Relaxed structures from a DFT study of an adlayer of acac on Mo(321)

They can include metastable forms and reference structures, such as a clean host or a free molecule. Learned potentials proposed many of the starting structures, and made any amorphous part.

A slab (C15H21Mo66O6), relaxed in rev-vdW-DF2 with the first 30 atoms held:
108
Lattice="9.9571 0 0 -1.9914 11.1768 0 0 0 27.5" pbc="T T F"
Mo 0 0 6
Mo 7.966 1.863 6
Mo 5.974 3.726 6
Mo 3.983 5.588 6
Mo 1.991 7.451 6
Mo 0 9.314 6
Mo 2.987 0.532 6.841
Mo 0.996 2.395 6.841
Mo 8.961 4.258 6.841
Mo 6.97 6.121 6.841
Mo 4.978 7.983 6.841
Mo 2.987 9.846 6.841
Mo 5.974 1.065 7.683
Mo 3.983 2.927 7.683
Mo 1.991 4.79 7.683
Mo 0 6.653 7.683
Mo 7.966 8.516 7.683
Mo 5.974 10.379 7.683
Mo 8.961 1.597 8.525
Mo 6.97 3.46 8.525
Mo 4.978 5.322 8.525
Mo 2.987 7.185 8.525
Mo 0.996 9.048 8.525
Mo -0.996 10.911 8.525
Mo 3.983 0.266 9.366
Mo 1.991 2.129 9.366
Mo 0 3.992 9.366
Mo 7.966 5.854 9.366
Mo 5.974 7.717 9.366
Mo 3.983 9.58 9.366
Mo 6.989 0.812 10.222
Mo 5.003 2.674 10.219
Mo 3.008 4.522 10.221
Mo 1.014 6.391 10.226
Mo -0.98 8.257 10.218
Mo 6.979 10.117 10.224
Mo 0.035 1.305 11.038
Mo 0.011 10.626 11.023
Mo 8.021 3.176 11.066
Mo 6.017 5.036 11.066
Mo 4.024 6.91 11.066
Mo 2.024 8.776 11.067
Mo 4.983 0.023 11.861
Mo 2.995 1.858 11.908
Mo 1.006 3.724 11.891
Mo -0.991 5.612 11.863
Mo 6.972 7.469 11.896
Mo 4.981 9.337 11.864
Mo 7.987 0.5 12.754
Mo 6.003 2.359 12.779
Mo 3.98 4.225 12.783
Mo 2.002 6.085 12.753
Mo -0.021 7.936 12.801
Mo 7.945 9.8 12.754
Mo 8.987 2.992 13.446
Mo 6.973 4.829 13.432
Mo 3.01 8.536 13.448
Mo 4.987 6.721 13.459
Mo 0.998 10.367 13.492
Mo 1.053 1.084 13.556
Mo 4.051 1.643 14.296
Mo 3.927 10.864 14.314
Mo 2.045 3.486 14.363
Mo 0.007 5.295 14.365
Mo 7.961 7.162 14.394
Mo 6 9.06 14.395
C 1.434 10.511 15.725
C 0.083 11.052 15.653
O 4.498 0.246 15.835
C 1.657 1.285 15.779
O 2.721 2.227 15.905
O 5.191 10.247 15.917
H -0.692 10.336 15.942
O 1.245 4.71 15.958
O 8.775 5.944 15.959
O 7.238 8.432 15.993
H 0.971 8.463 16.254
H 2.697 8.863 16.332
C 1.682 9.251 16.531
H 9.698 0.769 16.588
H 0.069 2.508 16.641
C 0.526 1.516 16.76
H 6.678 4.634 17.039
H 6.981 1.423 17.116
C 8.647 5.41 17.16
C 7.408 8.888 17.224
C 5.54 10.549 17.153
C 1.081 4.729 17.274
H -0.618 7.964 17.349
H 6.73 6.29 17.643
H 1.604 9.456 17.617
C 7.254 5.322 17.688
H 5.756 0.38 17.831
C 6.842 0.54 17.771
H 0.882 1.411 17.806
H 2.701 3.441 17.82
C -0.176 4.954 17.841
H 3.088 5.165 17.825
C 6.577 9.866 17.78
C -1.379 8.386 18.011
C 2.3 4.434 18.08
H -0.931 9.208 18.589
H 7.234 4.939 18.717
H 8.287 7.601 18.728
H 7.25 0.759 18.766
H 6.83 10.189 18.791
H -0.284 4.736 18.905
H 2.093 4.492 19.155

A slab (C15H21Mo66O6), relaxed in rev-vdW-DF2 with the first 30 atoms held:
108
Lattice="9.9571 0 0 -1.9914 11.1768 0 0 0 27.5" pbc="T T F"
Mo 0 0 6
Mo 7.966 1.863 6
Mo 5.974 3.726 6
Mo 3.983 5.588 6
Mo 1.991 7.451 6
Mo 0 9.314 6
Mo 2.987 0.532 6.841
Mo 0.996 2.395 6.841
Mo 8.961 4.258 6.841
Mo 6.97 6.121 6.841
Mo 4.978 7.983 6.841
Mo 2.987 9.846 6.841
Mo 5.974 1.065 7.683
Mo 3.983 2.927 7.683
Mo 1.991 4.79 7.683
Mo 0 6.653 7.683
Mo 7.966 8.516 7.683
Mo 5.974 10.379 7.683
Mo 8.961 1.597 8.525
Mo 6.97 3.46 8.525
Mo 4.978 5.322 8.525
Mo 2.987 7.185 8.525
Mo 0.996 9.048 8.525
Mo -0.996 10.911 8.525
Mo 3.983 0.266 9.366
Mo 1.991 2.129 9.366
Mo 0 3.992 9.366
Mo 7.966 5.854 9.366
Mo 5.974 7.717 9.366
Mo 3.983 9.58 9.366
Mo 6.984 0.805 10.227
Mo 5.006 2.662 10.198
Mo 3.004 4.521 10.203
Mo 1.013 6.387 10.207
Mo -0.982 8.255 10.216
Mo 6.976 10.112 10.223
Mo 0.023 1.312 11.032
Mo 0.013 10.626 11.023
Mo 8.015 3.188 11.086
Mo 6.031 5.051 11.09
Mo 4.023 6.921 11.066
Mo 2.026 8.778 11.069
Mo 4.983 0.016 11.87
Mo 2.987 1.829 11.903
Mo 1.02 3.707 11.884
Mo -0.938 5.587 11.876
Mo 6.998 7.442 11.917
Mo 4.982 9.309 11.893
Mo 3.994 4.164 12.65
Mo 2.022 6.111 12.714
Mo 7.946 9.839 12.749
Mo 7.986 0.494 12.755
Mo 6.013 2.346 12.781
Mo 0 7.979 12.769
Mo 8.991 3.015 13.497
Mo 2.997 8.605 13.518
Mo 0.982 10.355 13.532
Mo 1.03 1.076 13.55
Mo 6.959 4.789 13.56
Mo 4.933 6.659 13.568
Mo 7.991 7.133 14.222
Mo 4.041 1.62 14.284
Mo 2.121 3.599 14.326
Mo 0.072 5.291 14.287
Mo 6.002 9.068 14.369
Mo 3.92 10.841 14.357
O 3.003 6.761 14.652
O 5.452 5.301 15.125
C 2.353 5.737 15.431
C -0.013 11.071 15.629
C 1.531 1.286 15.742
O 4.439 0.286 15.85
O 2.59 2.215 15.837
C 1.353 10.562 15.781
C 4.661 4.623 15.948
H 0.475 6.804 15.917
O 7.142 8.155 15.907
H -0.767 10.333 15.922
O 5.276 10.21 15.953
C 3.287 4.811 16.076
H 6.024 2.992 16.173
C 1.323 6.255 16.413
H 9.553 0.854 16.589
H 0.041 2.577 16.632
H 2.467 8.914 16.637
C 0.431 1.552 16.748
H 0.685 8.765 16.731
C 5.383 3.632 16.809
C 1.525 9.463 16.792
H 2.852 4.268 16.918
H 0.92 5.409 16.994
H 1.759 6.975 17.123
C 7.125 8.296 17.22
C 5.51 10.217 17.251
H 4.688 3.004 17.38
H 6.058 4.165 17.503
H 7.181 1.108 17.646
H 7.802 6.312 17.629
H 0.809 1.425 17.783
H -0.902 7.551 17.796
H 1.542 9.902 17.81
H 5.742 0.113 17.851
C 6.364 9.284 17.85
C 6.83 0.129 18.02
C 7.987 7.342 17.98
H 6.46 9.348 18.934
H 7.048 0.058 19.092
H 7.803 7.402 19.059

A slab (C20H28Mo66O8), relaxed in rev-vdW-DF2 with the first 30 atoms held:
122
Lattice="9.9571 0 0 -1.9914 11.1768 0 0 0 27.5" pbc="T T F"
Mo 0 0 6
Mo 7.966 1.863 6
Mo 5.974 3.726 6
Mo 3.983 5.588 6
Mo 1.991 7.451 6
Mo 0 9.314 6
Mo 2.987 0.532 6.841
Mo 0.996 2.395 6.841
Mo 8.961 4.258 6.841
Mo 6.97 6.121 6.841
Mo 4.978 7.983 6.841
Mo 2.987 9.846 6.841
Mo 5.974 1.065 7.683
Mo 3.983 2.927 7.683
Mo 1.991 4.79 7.683
Mo 0 6.653 7.683
Mo 7.966 8.516 7.683
Mo 5.974 10.379 7.683
Mo 8.961 1.597 8.525
Mo 6.97 3.46 8.525
Mo 4.978 5.322 8.525
Mo 2.987 7.185 8.525
Mo 0.996 9.048 8.525
Mo -0.996 10.911 8.525
Mo 3.983 0.266 9.366
Mo 1.991 2.129 9.366
Mo 0 3.992 9.366
Mo 7.966 5.854 9.366
Mo 5.974 7.717 9.366
Mo 3.983 9.58 9.366
Mo 6.993 0.807 10.218
Mo 4.987 2.66 10.226
Mo 3 4.532 10.227
Mo 1.019 6.396 10.218
Mo -0.988 8.248 10.226
Mo 6.983 10.12 10.227
Mo 7.993 3.182 11.023
Mo 5.996 5.034 11.017
Mo 2.019 8.77 11.023
Mo 0.021 10.622 11.017
Mo 0.043 1.317 11.088
Mo 4.026 6.905 11.088
Mo 4.993 0.001 11.858
Mo 2.99 1.843 11.91
Mo 1.031 3.753 11.87
Mo -0.981 5.589 11.858
Mo 6.973 7.431 11.91
Mo 5.014 9.341 11.87
Mo 7.966 0.495 12.796
Mo 5.944 2.315 12.766
Mo 3.985 4.175 12.768
Mo 1.992 6.084 12.796
Mo -0.03 7.904 12.766
Mo 7.968 9.764 12.768
Mo 0.992 1.058 13.464
Mo 9.045 3.008 13.488
Mo 6.984 4.808 13.472
Mo 4.975 6.647 13.465
Mo 3.071 8.597 13.488
Mo 1.009 10.396 13.472
Mo 4.01 1.482 14.394
Mo 2.105 3.486 14.375
Mo -0.051 5.234 14.359
Mo 7.993 7.07 14.394
Mo 6.088 9.074 14.375
Mo 3.932 10.822 14.359
O 8.879 1.373 14.809
O 2.905 6.961 14.808
H 6.494 2.716 15.409
C 7.436 3.297 15.392
H 0.52 8.304 15.41
C 1.462 8.885 15.393
C 8.692 2.565 15.559
C 2.718 8.153 15.559
C 7.271 4.707 15.742
C 1.297 10.295 15.742
O 1.403 4.758 15.875
O 8.425 5.513 15.927
O 5.386 10.345 15.876
O 2.45 11.102 15.927
O 3.22 2.693 15.989
O 7.203 8.281 15.99
H 5.215 4.567 16.356
H -0.76 10.155 16.356
H 1.954 0.573 16.631
H 0.586 2.363 16.645
H 5.938 6.16 16.634
H 4.569 7.949 16.645
C 6.137 5.08 16.666
C 0.162 10.669 16.664
C 9.482 2.588 16.83
C 3.508 8.176 16.83
C 1.696 4.921 17.148
C 5.677 10.508 17.149
H 6.883 1.301 17.246
H 0.898 6.886 17.24
C 3.322 3.036 17.263
H -0.557 3.567 17.32
C 7.303 8.623 17.264
H 3.427 9.155 17.32
H 9.104 1.82 17.527
H 3.128 7.409 17.527
H 5.309 2.457 17.715
H 6.363 4.798 17.716
H -0.664 8.063 17.74
H 0.388 10.39 17.715
C 2.606 4.1 17.804
C 6.587 9.686 17.806
C 6.915 0.389 17.863
C 0.943 5.98 17.863
H 5.869 0.073 18.001
H 4.109 1.191 17.993
H -0.099 5.657 18.017
H 8.105 6.776 17.971
C 4.289 2.271 18.088
C 8.268 7.856 18.091
H 7.356 0.617 18.842
H 1.394 6.217 18.835
H 2.779 4.312 18.86
H 6.758 9.897 18.862
H 4.239 2.574 19.142
H 8.197 8.137 19.149

A slab (C20H28Mo66O8), relaxed in rev-vdW-DF2 with the first 30 atoms held:
122
Lattice="9.9571 0 0 -1.9914 11.1768 0 0 0 27.5" pbc="T T F"
Mo 0 0 6
Mo 7.966 1.863 6
Mo 5.974 3.726 6
Mo 3.983 5.588 6
Mo 1.991 7.451 6
Mo 0 9.314 6
Mo 2.987 0.532 6.841
Mo 0.996 2.395 6.841
Mo 8.961 4.258 6.841
Mo 6.97 6.121 6.841
Mo 4.978 7.983 6.841
Mo 2.987 9.846 6.841
Mo 5.974 1.065 7.683
Mo 3.983 2.927 7.683
Mo 1.991 4.79 7.683
Mo 0 6.653 7.683
Mo 7.966 8.516 7.683
Mo 5.974 10.379 7.683
Mo 8.961 1.597 8.525
Mo 6.97 3.46 8.525
Mo 4.978 5.322 8.525
Mo 2.987 7.185 8.525
Mo 0.996 9.048 8.525
Mo -0.996 10.911 8.525
Mo 3.983 0.266 9.366
Mo 1.991 2.129 9.366
Mo 0 3.992 9.366
Mo 7.966 5.854 9.366
Mo 5.974 7.717 9.366
Mo 3.983 9.58 9.366
Mo 6.979 0.816 10.216
Mo 4.994 2.661 10.226
Mo 3.005 4.51 10.218
Mo 1.015 6.38 10.226
Mo -0.979 8.255 10.201
Mo 6.977 10.127 10.22
Mo 0.027 1.319 11.028
Mo 2.02 8.769 11.04
Mo 0.008 10.632 11.019
Mo 8.015 3.179 11.094
Mo 6.026 5.033 11.082
Mo 4.024 6.9 11.05
Mo 4.975 9.351 11.842
Mo 4.975 0.012 11.88
Mo 2.997 1.851 11.923
Mo 1.026 3.712 11.928
Mo -0.97 5.589 11.866
Mo 6.981 7.476 11.875
Mo 3.974 4.194 12.732
Mo 7.969 9.81 12.718
Mo 7.986 0.428 12.768
Mo 6.025 2.259 12.778
Mo 1.982 6.077 12.75
Mo -0.019 7.913 12.768
Mo 2.991 8.525 13.419
Mo 1.01 1.068 13.548
Mo 8.977 2.925 13.496
Mo 6.961 4.887 13.511
Mo 4.984 6.821 13.454
Mo 0.973 10.341 13.456
Mo 7.991 7.18 14.34
Mo 4.014 1.577 14.39
Mo 2.12 3.504 14.44
O 4.981 4.999 14.443
Mo 0.029 5.258 14.394
Mo 5.956 9.042 14.403
Mo 3.869 10.762 14.377
O 6.938 3.136 14.669
C 4.163 4.394 15.472
C -0.04 10.809 15.625
C 6.125 2.702 15.691
C 1.307 10.308 15.702
C 1.465 1.006 15.753
H -0.805 10.046 15.768
O 4.356 0.051 15.867
O 2.488 1.972 15.898
O 8.709 5.924 15.941
O 7.348 8.519 15.927
C 4.898 3.253 16.037
H 0.811 8.229 15.995
H 7.431 1.048 16.115
O 1.058 4.474 16.084
H 2.95 6.105 16.079
H 2.553 8.567 16.074
O 4.875 9.785 16.054
C 1.554 8.958 16.345
H 9.508 0.406 16.497
C 3.794 5.507 16.452
C 6.86 1.824 16.65
H -0.159 2.152 16.625
H 4.654 6.191 16.569
C 0.314 1.165 16.719
H 4.489 2.853 16.969
H 6.405 5.031 17.015
C 8.472 5.441 17.145
H 7.597 2.444 17.193
C 7.377 8.779 17.228
H 6.177 1.369 17.372
C 0.741 4.342 17.359
H 3.546 5.105 17.439
H 1.511 9.018 17.449
C 5.074 9.749 17.361
H -0.707 7.738 17.53
C 7.092 5.588 17.675
H 6.744 6.633 17.679
H 0.643 1.022 17.77
H 2.397 3.03 17.772
C -0.499 4.755 17.848
H 3.211 10.755 17.782
C 6.285 9.323 17.898
C -1.313 8.528 17.984
H -0.7 9.446 18.003
C 1.705 3.689 18.306
C 3.961 10.139 18.288
H 7.008 5.177 18.689
H 3.454 9.235 18.668
H -0.731 4.484 18.879
H 2.274 4.451 18.865
H 1.149 3.098 19.048
H 8.422 8.255 19.026
H 6.39 9.421 18.98
H 4.366 10.674 19.161

A slab (C25H35Mo66O10), relaxed in rev-vdW-DF2 with the first 30 atoms held:
136
Lattice="9.9571 0 0 -1.9914 11.1768 0 0 0 27.5" pbc="T T F"
Mo 0 0 6
Mo 7.966 1.863 6
Mo 5.974 3.726 6
Mo 3.983 5.588 6
Mo 1.991 7.451 6
Mo 0 9.314 6
Mo 2.987 0.532 6.841
Mo 0.996 2.395 6.841
Mo 8.961 4.258 6.841
Mo 6.97 6.121 6.841
Mo 4.978 7.983 6.841
Mo 2.987 9.846 6.841
Mo 5.974 1.065 7.683
Mo 3.983 2.927 7.683
Mo 1.991 4.79 7.683
Mo 0 6.653 7.683
Mo 7.966 8.516 7.683
Mo 5.974 10.379 7.683
Mo 8.961 1.597 8.525
Mo 6.97 3.46 8.525
Mo 4.978 5.322 8.525
Mo 2.987 7.185 8.525
Mo 0.996 9.048 8.525
Mo -0.996 10.911 8.525
Mo 3.983 0.266 9.366
Mo 1.991 2.129 9.366
Mo 0 3.992 9.366
Mo 7.966 5.854 9.366
Mo 5.974 7.717 9.366
Mo 3.983 9.58 9.366
Mo 6.989 0.803 10.241
Mo 5.007 2.655 10.215
Mo 3.007 4.523 10.2
Mo 1.017 6.403 10.203
Mo -0.984 8.265 10.208
Mo 6.985 10.108 10.229
Mo 7.998 3.186 11.038
Mo 0.012 10.646 11.042
Mo 0.042 1.321 11.062
Mo 6.004 5.032 11.051
Mo 4.013 6.905 11.07
Mo 2.031 8.779 11.058
Mo -0.986 5.597 11.845
Mo 3.001 1.887 11.884
Mo 1.041 3.755 11.863
Mo 6.985 7.433 11.889
Mo 5.001 9.273 11.898
Mo 3.008 11.174 11.889
Mo 2.011 6.119 12.719
Mo -0.011 7.948 12.742
Mo 7.993 0.478 12.754
Mo 4.006 4.24 12.771
Mo 7.965 9.787 12.769
Mo 5.998 2.364 12.875
Mo 1.017 10.439 13.439
Mo 9.031 2.934 13.483
Mo 7.03 4.904 13.483
Mo 5.007 6.624 13.538
Mo 1.026 1.102 13.565
Mo 2.907 8.525 13.584
Mo 0.047 5.436 14.274
Mo 5.907 8.994 14.281
Mo 3.957 10.825 14.293
Mo 3.996 1.663 14.362
Mo 2.093 3.516 14.355
Mo 8.059 7.137 14.438
H 0.119 9.469 14.887
C 7.504 1.934 14.985
O 8.411 4.126 15.185
H 7.748 0.916 15.324
C 6.054 2.266 15.25
O 0.881 0.413 15.526
C 8.539 2.79 15.553
O 5.16 7.462 15.566
O 2.396 8.545 15.662
O 5.406 1.061 15.766
H 6.349 4.353 15.794
C 0.633 10.074 15.762
O 1.33 4.791 15.865
O 5.473 10.198 15.96
O 2.96 2.587 16.062
C 5.861 3.443 16.173
H 4.813 3.711 16.283
C -0.293 10.998 16.324
C 1.6 9.242 16.398
O 7.782 6.734 16.467
H 3.67 5.713 16.562
H 7.568 9.28 16.745
C 9.217 2.449 16.831
H 0.31 2.747 16.84
C 4.806 7.46 16.816
H 9.183 1.364 16.951
H 6.314 3.253 17.158
C 1.384 4.796 17.183
C 5.132 9.896 17.207
C 3.011 2.909 17.346
C 4.295 6.175 17.34
H 0.442 6.693 17.28
H 5.133 5.492 17.549
H -0.88 8.849 17.536
C 7.662 7.317 17.623
C 4.872 8.607 17.623
C 7.986 8.77 17.628
H 6.572 0.726 17.733
H 8.695 2.934 17.671
C 1.534 0.202 17.77
H 4.245 1.204 17.786
H 1.546 1.293 17.859
C 2.212 3.921 17.881
H -0.542 5.341 17.876
C 0.482 5.756 17.86
C 1.777 9.086 17.887
H 2.374 8.191 18.079
H -1.451 11.069 18.115
C 5.101 11.041 18.174
C 3.92 2.136 18.259
H 3.715 6.304 18.263
H 2.315 9.951 18.31
H 8.117 0.198 18.412
H 0.821 8.994 18.418
H 0.294 10.954 18.435
H 4.824 2.72 18.499
O 7.467 4.397 18.545
H 7.667 9.265 18.552
H 4.633 8.464 18.677
H 0.792 5.955 18.895
C 7.338 6.747 18.856
H 2.247 4.045 18.965
H 4.611 10.755 19.115
H 3.407 1.92 19.208
C 7.16 5.384 19.244
H 7.185 7.48 19.65
H 5.485 4.854 20.477
C 6.544 5.13 20.616
H 7.045 4.276 21.09
H 6.583 6.004 21.279

A slab (C30H42Mo66O12), relaxed in rev-vdW-DF2 with the first 30 atoms held:
150
Lattice="9.9571 0 0 -1.9914 11.1768 0 0 0 27.5" pbc="T T F"
Mo 0 0 6
Mo 7.966 1.863 6
Mo 5.974 3.726 6
Mo 3.983 5.588 6
Mo 1.991 7.451 6
Mo 0 9.314 6
Mo 2.987 0.532 6.841
Mo 0.996 2.395 6.841
Mo 8.961 4.258 6.841
Mo 6.97 6.121 6.841
Mo 4.978 7.983 6.841
Mo 2.987 9.846 6.841
Mo 5.974 1.065 7.683
Mo 3.983 2.927 7.683
Mo 1.991 4.79 7.683
Mo 0 6.653 7.683
Mo 7.966 8.516 7.683
Mo 5.974 10.379 7.683
Mo 8.961 1.597 8.525
Mo 6.97 3.46 8.525
Mo 4.978 5.322 8.525
Mo 2.987 7.185 8.525
Mo 0.996 9.048 8.525
Mo -0.996 10.911 8.525
Mo 3.983 0.266 9.366
Mo 1.991 2.129 9.366
Mo 0 3.992 9.366
Mo 7.966 5.854 9.366
Mo 5.974 7.717 9.366
Mo 3.983 9.58 9.366
Mo 6.99 0.797 10.207
Mo 5.01 2.666 10.209
Mo 3.002 4.528 10.205
Mo 1.006 6.394 10.23
Mo -0.979 8.249 10.233
Mo 7.003 10.108 10.218
Mo 0.041 1.317 11.03
Mo 6.028 5.037 11.045
Mo 2.021 8.777 11.038
Mo 8.018 3.179 11.053
Mo 4.024 6.898 11.075
Mo 0.036 10.619 11.081
Mo 4.982 0.013 11.855
Mo 2.998 1.872 11.893
Mo 0.997 3.762 11.921
Mo 8.954 5.602 11.923
Mo 6.982 7.448 11.916
Mo 4.999 9.305 11.898
Mo 7.993 0.485 12.699
Mo 3.988 4.226 12.728
Mo 1.948 6.075 12.707
Mo 5.978 2.334 12.761
Mo 0.001 7.906 12.822
Mo 7.936 9.789 12.782
Mo 9.002 2.918 13.434
Mo 6.951 4.841 13.443
Mo 1.01 1.176 13.459
Mo 4.955 6.624 13.468
Mo 2.966 8.649 13.458
Mo 1.026 10.367 13.457
Mo 4.065 1.629 14.29
Mo 5.978 9.108 14.286
Mo 2.228 3.616 14.383
Mo 4.029 10.828 14.379
Mo -0.175 5.203 14.525
Mo 8.132 7.068 14.509
O 3.521 7.254 14.973
O 2.061 0.234 15.119
H 7.976 1.421 15.147
H 5.861 3.636 15.312
O 6.247 7.485 15.714
H 4.883 5.012 15.822
H -1.518 9.672 15.789
O 4.726 0.295 15.944
O 1.514 4.963 15.923
O 3.409 2.809 16.045
H 1.668 8.956 16.038
H 6.526 1.802 16.083
O 5.315 10.324 16.095
H -0.123 0.944 16.152
C 7.577 1.502 16.189
C 5.413 4.122 16.211
C 3.361 7.663 16.228
O 8.725 4.436 16.297
H 1.267 7.277 16.308
C 1.913 0.493 16.394
H 0.945 2.34 16.358
O -0.976 7.23 16.494
C 1.983 8.057 16.598
C 0.742 1.313 16.716
H 8.115 2.288 16.706
C 4.404 3.223 16.846
C 8.196 9.44 16.842
C 7.676 0.184 16.86
H 6.205 4.43 16.891
C 5.712 7.262 16.898
H 7.123 9.224 16.901
C 4.379 7.591 17.15
C 2.195 11.097 17.102
C 2.841 0.074 17.338
C 1.515 4.803 17.25
C -1.032 8.241 17.325
C 9.108 4.167 17.494
H 3.58 5.411 17.526
H -1.594 10.294 17.492
H 7.345 6.063 17.56
H 1.888 8.273 17.666
H 0.547 1.368 17.79
H 3.787 9.865 17.875
C 0.46 4.301 17.956
C 6.52 6.641 17.979
H 7.218 3.306 18.15
C 2.643 5.321 18.068
C 8.092 0.178 18.174
C 4.541 2.915 18.18
H 4.115 7.695 18.201
C 3.066 10.621 18.208
H 2.509 0.033 18.372
H 2.349 6.321 18.424
H 8.404 1.164 18.514
H 5.649 0.278 18.614
H 5.478 3.267 18.61
C 8.117 3.767 18.556
H 5.878 6.019 18.621
H 6.957 7.417 18.627
C -0.541 8.334 18.623
H 0.624 4.135 19.017
H 2.766 4.7 18.96
H -0.532 9.36 18.997
H 2.449 10.201 19.014
O 2.414 2.261 19.069
H 7.862 4.668 19.133
O 5.715 9.21 19.141
C 3.636 2.398 19.195
C 6.198 10.347 19.206
H 8.594 3.079 19.27
O -0.468 6.176 19.628
C -0.153 7.375 19.625
H 9.857 0.13 20.241
H 5.321 1.796 20.471
H 1.717 8.035 20.489
C 6.918 10.793 20.471
C 4.279 2.137 20.552
C 0.66 7.931 20.791
H 8.283 0.339 21.023
H 3.681 1.403 21.105
H 4.281 3.076 21.131
H 0.314 8.931 21.096
H 7.104 9.925 21.113
H 0.609 7.242 21.642

A slab (C30H42Mo66O12), relaxed in rev-vdW-DF2 with the first 30 atoms held:
150
Lattice="9.9571 0 0 -1.9914 11.1768 0 0 0 27.5" pbc="T T F"
Mo 0 0 6
Mo 7.966 1.863 6
Mo 5.974 3.726 6
Mo 3.983 5.588 6
Mo 1.991 7.451 6
Mo 0 9.314 6
Mo 2.987 0.532 6.841
Mo 0.996 2.395 6.841
Mo 8.961 4.258 6.841
Mo 6.97 6.121 6.841
Mo 4.978 7.983 6.841
Mo 2.987 9.846 6.841
Mo 5.974 1.065 7.683
Mo 3.983 2.927 7.683
Mo 1.991 4.79 7.683
Mo 0 6.653 7.683
Mo 7.966 8.516 7.683
Mo 5.974 10.379 7.683
Mo 8.961 1.597 8.525
Mo 6.97 3.46 8.525
Mo 4.978 5.322 8.525
Mo 2.987 7.185 8.525
Mo 0.996 9.048 8.525
Mo -0.996 10.911 8.525
Mo 3.983 0.266 9.366
Mo 1.991 2.129 9.366
Mo 0 3.992 9.366
Mo 7.966 5.854 9.366
Mo 5.974 7.717 9.366
Mo 3.983 9.58 9.366
Mo 6.99 0.798 10.207
Mo 5.009 2.666 10.206
Mo 3.003 4.529 10.204
Mo 1.007 6.395 10.23
Mo -0.979 8.247 10.231
Mo 7.002 10.107 10.218
Mo 0.038 1.317 11.027
Mo 6.028 5.039 11.046
Mo 2.024 8.776 11.041
Mo 8.016 3.182 11.052
Mo 4.027 6.898 11.075
Mo 0.034 10.616 11.082
Mo 4.98 0.011 11.85
Mo 2.996 1.867 11.887
Mo 0.999 3.762 11.915
Mo 8.955 5.602 11.92
Mo 6.986 7.448 11.932
Mo 4.999 9.308 11.901
Mo 7.994 0.494 12.703
Mo 3.993 4.22 12.721
Mo 1.954 6.07 12.712
Mo 5.976 2.33 12.759
Mo 0.004 7.903 12.822
Mo 7.932 9.791 12.776
Mo 9.001 2.918 13.429
Mo 6.949 4.835 13.443
Mo 1.004 1.179 13.456
Mo 4.952 6.623 13.477
Mo 2.971 8.653 13.46
Mo 1.012 10.364 13.46
Mo 4.053 1.611 14.283
Mo 5.967 9.127 14.284
Mo 2.243 3.594 14.374
Mo 4.023 10.827 14.381
Mo -0.179 5.202 14.526
Mo 8.181 7.084 14.523
O 3.459 7.203 14.947
O 1.985 0.199 15.116
H 5.857 3.658 15.191
H 8.126 1.631 15.313
O 6.204 7.469 15.669
H 4.913 5.008 15.832
H 8.171 9.734 15.797
O 4.656 0.232 15.918
H 6.476 1.801 15.868
O 1.534 4.921 15.899
O 3.434 2.81 16.037
C 5.464 4.101 16.142
H 1.565 8.876 16.067
O 5.287 10.447 16.111
H -0.178 0.995 16.194
C 7.497 1.632 16.238
C 3.301 7.627 16.2
H 1.221 7.182 16.298
C 1.853 0.462 16.393
H 0.95 2.34 16.382
O 8.756 4.577 16.361
O -0.985 7.393 16.508
C 1.918 7.973 16.595
C 0.715 1.321 16.738
C 4.49 3.167 16.785
H 6.3 4.374 16.783
C 7.588 0.307 16.897
H 7.788 2.456 16.885
C 5.666 7.261 16.857
C 7.985 9.512 16.866
H 6.934 9.23 16.987
C 4.334 7.584 17.111
C 2.129 11.02 17.07
C 1.588 4.713 17.218
C 2.779 0.022 17.324
C -1.128 8.388 17.338
H 3.652 5.34 17.428
C 9.165 4.272 17.54
H 7.345 6.142 17.531
H -1.837 10.398 17.48
H 1.833 8.15 17.671
H 0.544 1.379 17.817
H 3.751 9.798 17.786
C 0.541 4.22 17.94
C 6.479 6.66 17.944
C 2.744 5.199 18.006
C 4.705 2.772 18.088
C 7.957 0.298 18.228
H 4.073 7.684 18.164
C 2.996 10.5 18.157
H 7.162 3.991 18.375
H 2.432 6.165 18.435
H 0.468 11.154 18.362
H 5.701 3.012 18.457
H 5.543 0.147 18.625
H 8.22 1.29 18.596
H 5.859 5.984 18.552
H 6.843 7.449 18.624
C -0.664 8.53 18.648
C 8.201 4.086 18.684
H 2.911 4.533 18.857
H 2.381 10.01 18.924
H 0.732 4.025 18.993
O 2.592 2.22 19.066
C 3.826 2.283 19.135
O 5.678 9.276 19.104
H -0.887 9.513 19.064
C 6.061 10.446 19.238
H 8.496 3.217 19.29
H 8.306 4.971 19.334
O 0.196 6.442 19.403
C -0.018 7.653 19.578
H 9.589 0.272 20.419
H 5.584 1.766 20.363
C 4.506 1.955 20.46
C 6.652 10.901 20.566
H 4.013 1.085 20.914
C 0.444 8.284 20.89
H 1.545 8.359 20.873
H 7.949 0.415 21.073
H 4.365 2.806 21.147
H 0.031 9.286 21.068
H 6.821 10.03 21.211
H 0.183 7.619 21.725
